Relaxed surfaces of MnTi3Te6 (R-3)

Miller indices refer to the conventional cell with roughly a = 6.7 Å, c = 19.8 Å. A slab's termination, or an adsorbate's site, needn't be the most stable one. Unless it was free, the lattice is the bulk crystal's, which may come from another functional.

A (0001) slab (4 Mn, 24 Te and 12 Ti atoms, net moment 11.5 μB), relaxed in r2SCAN:
40
Lattice="6.757 0 0 0 11.7034 0 0 0 28.0085" pbc="T T F"
Mn 0.028 11.698 7.98
Te 1.184 2.1 9.009
Te 4.541 3.938 8.999
Te 1.119 5.834 9.019
Te 4.514 7.758 8.984
Te 1.188 9.594 9.009
Te 4.371 11.686 8.996
Ti 6.741 11.699 10.647
Ti 3.469 2.054 10.68
Ti 6.717 3.964 10.739
Ti 3.366 5.849 10.662
Ti 6.686 7.709 10.67
Ti 3.456 9.636 10.733
Te 2.277 0.027 12.248
Te 2.207 7.745 12.346
Te 5.701 9.726 12.345
Te 5.635 1.921 12.353
Te 2.285 3.9 12.351
Te 5.58 5.879 12.399
Mn 3.361 9.773 13.948
Mn 0.017 3.881 14.06
Te 4.555 7.775 15.61
Te 4.5 0.029 15.655
Te 4.434 3.928 15.663
Te 1.171 5.909 15.663
Te 1.093 9.754 15.657
Te 1.102 1.923 15.761
Ti 6.679 4.018 17.275
Ti 3.449 5.945 17.339
Ti 0.012 7.805 17.346
Ti 3.419 9.69 17.269
Ti 6.667 11.6 17.329
Ti 3.395 1.955 17.361
Te 5.764 1.968 19.013
Te 2.19 4.06 18.999
Te 5.622 5.896 19.025
Te 2.259 7.82 18.989
Te 5.595 9.716 19.01
Te 2.195 11.554 18.999
Mn 3.351 1.956 20.029

A (0001) slab (2 Mn, 12 Te and 6 Ti atoms, net moment 5.9 μB), relaxed in r2SCAN with the first 10 atoms held:
20
Lattice="6.757 0 0 -3.3785 5.8517 0 0 0 26.3433" pbc="T T F"
Ti 0 0 10.636
Ti 3.378 1.951 10.677
Ti 0 3.901 10.718
Te 2.224 0.036 12.339
Te 5.614 1.908 12.339
Te 2.298 3.908 12.339
Mn 0 3.901 14.004
Te 4.522 0.043 15.669
Te 1.155 1.914 15.669
Te 4.459 3.894 15.669
Mn 0 0 7.976
Te 1.197 2.083 8.956
Te -2.173 3.774 8.956
Te 0.976 5.847 8.956
Ti 0 3.901 17.301
Ti 0 0 17.367
Ti 3.378 1.951 17.376
Te -1.117 1.962 18.989
Te 2.238 3.903 18.989
Te -1.121 5.838 18.989

A (11-26) slab (5 Mn, 30 Te and 15 Ti atoms, net moment 15 μB), relaxed in r2SCAN:
50
Lattice="10.2545 0 0 -4.4524 10.8234 0 0 0 25.034" pbc="T T F"
Te 2.529 1.02 7.337
Te 1.117 4.708 7.333
Te -0.273 8.303 7.313
Te 3.187 9.741 7.554
Te 6.006 2.536 7.767
Te 4.666 6.053 7.87
Ti 2.141 7.164 8.045
Ti 0.636 10.771 8.032
Ti 3.49 3.597 8.065
Mn 5.738 10.784 8.099
Te -1.821 5.587 9.678
Te -0.511 2.015 9.781
Te -3.33 9.035 9.763
Mn 5.847 4.456 9.938
Ti -0.687 8.133 10.119
Ti 2.011 0.83 10.215
Ti 0.663 4.501 10.167
Te 1.872 7.008 10.635
Te 0.276 10.761 10.613
Te 3.204 3.392 10.677
Te 6.869 2.818 12.109
Te 5.408 6.443 12.078
Te 3.928 10.052 12.115
Ti 7.983 5.383 12.476
Mn 1.35 8.992 12.517
Ti 6.477 8.992 12.517
Ti 9.424 1.778 12.558
Te 0.283 4.342 12.925
Te -1.229 7.931 12.919
Te 1.743 0.717 12.956
Te 5.28 0.152 14.399
Te 3.948 3.768 14.357
Te 2.424 7.223 14.422
Ti 5.141 6.33 14.819
Ti 6.489 2.659 14.867
Ti 3.386 9.851 14.915
Mn 1.305 2.704 15.096
Te 7.663 5.145 15.253
Te 6.029 8.948 15.271
Te 8.973 1.574 15.356
Mn 7.216 7.2 16.935
Ti 3.662 3.563 16.97
Ti 2.064 7.213 17.002
Ti 0.559 10.82 16.989
Te 2.486 1.107 17.164
Te 1.146 4.625 17.267
Te -0.488 8.243 17.481
Te 6.035 2.452 17.701
Te 4.623 6.14 17.697
Te 2.973 9.68 17.721

A (11-23) slab (8 Mn, 48 Te and 24 Ti atoms, net moment 24 μB), relaxed in r2SCAN with the first 38 atoms held:
80
Lattice="11.7034 0 0 -3.9011 14.9256 0 0 0 26.7498" pbc="T T F"
Te 1.993 4.026 11.602
Te 9.717 4.021 11.591
Te 0.043 11.489 11.602
Te 7.766 11.484 11.591
Te 5.845 4.054 11.657
Te 3.894 11.517 11.657
Ti 0 5.989 11.887
Ti 7.802 6.026 11.869
Ti 3.901 6.062 11.85
Ti -1.951 13.452 11.887
Ti 1.951 13.525 11.85
Ti 5.852 13.488 11.869
Te 0.007 0.534 12.08
Te 3.858 0.562 12.136
Te 7.838 0.567 12.146
Te -1.944 7.997 12.08
Te 1.908 8.025 12.136
Te 5.888 8.03 12.146
Mn 0 3.059 13.375
Mn -1.951 10.522 13.375
Te 3.865 5.55 14.604
Te 7.845 5.556 14.614
Te 1.914 13.013 14.604
Te 5.894 13.018 14.614
Te -0.007 5.584 14.67
Te -1.957 13.047 14.67
Ti 0 0.129 14.863
Ti 3.901 0.092 14.881
Ti 7.802 0.056 14.9
Ti 5.852 7.518 14.9
Ti -1.951 7.592 14.863
Ti 1.951 7.555 14.881
Te 5.858 2.063 15.092
Te 9.71 2.092 15.148
Te 3.908 9.526 15.092
Te 7.76 9.554 15.148
Te 1.987 2.097 15.158
Te 0.036 9.56 15.158
Te -0.017 3.035 7.793
Te -1.94 10.313 8.083
Te 7.79 2.696 8.322
Te 3.944 2.787 8.282
Te 1.975 10.202 8.309
Te 5.811 10.172 8.307
Te 5.853 13.915 8.915
Te 3.912 6.482 8.96
Te 7.807 6.527 9.023
Ti -0.042 11.945 9.04
Ti 7.846 11.92 9.019
Te 1.932 13.93 8.953
Te -1.93 13.975 8.992
Ti 5.928 4.517 9.073
Ti 1.929 4.561 9.061
Ti 9.706 4.586 9.057
Te -0.006 6.512 9.064
Ti 3.901 11.954 9.067
Mn -0.032 0.861 9.349
Mn 5.822 1.563 10.155
Mn 3.901 9.023 10.188
Mn 5.852 4.558 16.562
Mn 3.931 12.018 16.595
Mn -1.919 12.72 17.401
Ti 5.852 1.626 17.683
Ti 9.795 1.636 17.71
Ti 1.907 1.661 17.731
Te 1.946 7.054 17.727
Te 9.759 7.069 17.686
Ti 0.047 8.995 17.693
Ti 7.824 9.02 17.689
Ti 3.824 9.064 17.677
Te 5.841 7.099 17.79
Te 7.781 14.532 17.758
Te -0.001 14.591 17.834
Te 3.92 14.576 17.797
Te 3.942 3.408 18.442
Te 7.777 3.378 18.44
Te 1.963 10.885 18.428
Te 5.809 10.794 18.468
Te -0.01 3.267 18.667
Te -1.933 10.546 18.956
